Relaxed surfaces of Ca2MgS3 (Pnma)

Miller indices refer to the conventional cell with roughly a = 10.3 Å, b = 4.0 Å, c = 13.0 Å. A slab's termination, or an adsorbate's site, needn't be the most stable one. Unless it was free, the lattice is the bulk crystal's, which may come from another functional.

A (101) slab (16 Ca, 8 Mg and 24 S atoms), relaxed in r2SCAN:
48
Lattice="3.9443 0 0 0 16.8325 0 0 0 31.49" pbc="T T F"
Mg 2.958 14.675 7.563
S 0.986 13.369 8.051
S 2.958 0.074 8.293
S 0.986 8.944 8.624
S 0.986 4.88 8.822
Ca 2.958 6.848 8.979
Ca 2.958 2.954 9.226
Ca 2.958 11.217 9.178
Ca 0.986 15.892 9.978
Mg 0.986 9.004 11.009
S 0.986 1.888 11.127
S 0.986 11.403 11.276
S 2.958 15.3 11.877
S 2.958 8.046 12.044
Mg 2.958 0.814 12.071
Ca 2.958 10.803 13.153
S 2.958 4.881 13.555
Ca 0.986 2.95 13.83
Ca 0.986 7.041 14.112
Ca 0.986 15.509 14.092
S 2.958 0.977 14.467
S 2.958 13.31 14.774
S 0.986 9.837 14.982
Mg 0.986 12.156 15.578
Mg 2.958 4.677 15.912
S 2.958 6.995 16.508
S 0.986 3.523 16.716
S 0.986 15.855 17.023
Ca 2.958 1.324 17.398
Ca 2.958 9.791 17.378
Ca 2.958 13.882 17.66
S 0.986 11.951 17.935
Ca 0.986 6.029 18.337
S 0.986 8.787 19.446
Mg 0.986 16.018 19.419
S 0.986 1.532 19.613
S 2.958 5.429 20.214
S 2.958 14.945 20.363
Mg 2.958 7.828 20.481
Ca 2.958 0.941 21.512
Ca 0.986 5.615 22.312
Ca 0.986 13.878 22.264
Ca 0.986 9.985 22.511
S 2.958 11.952 22.668
S 2.958 7.889 22.866
S 0.986 16.758 23.197
S 2.958 3.463 23.439
Mg 0.986 2.158 23.927
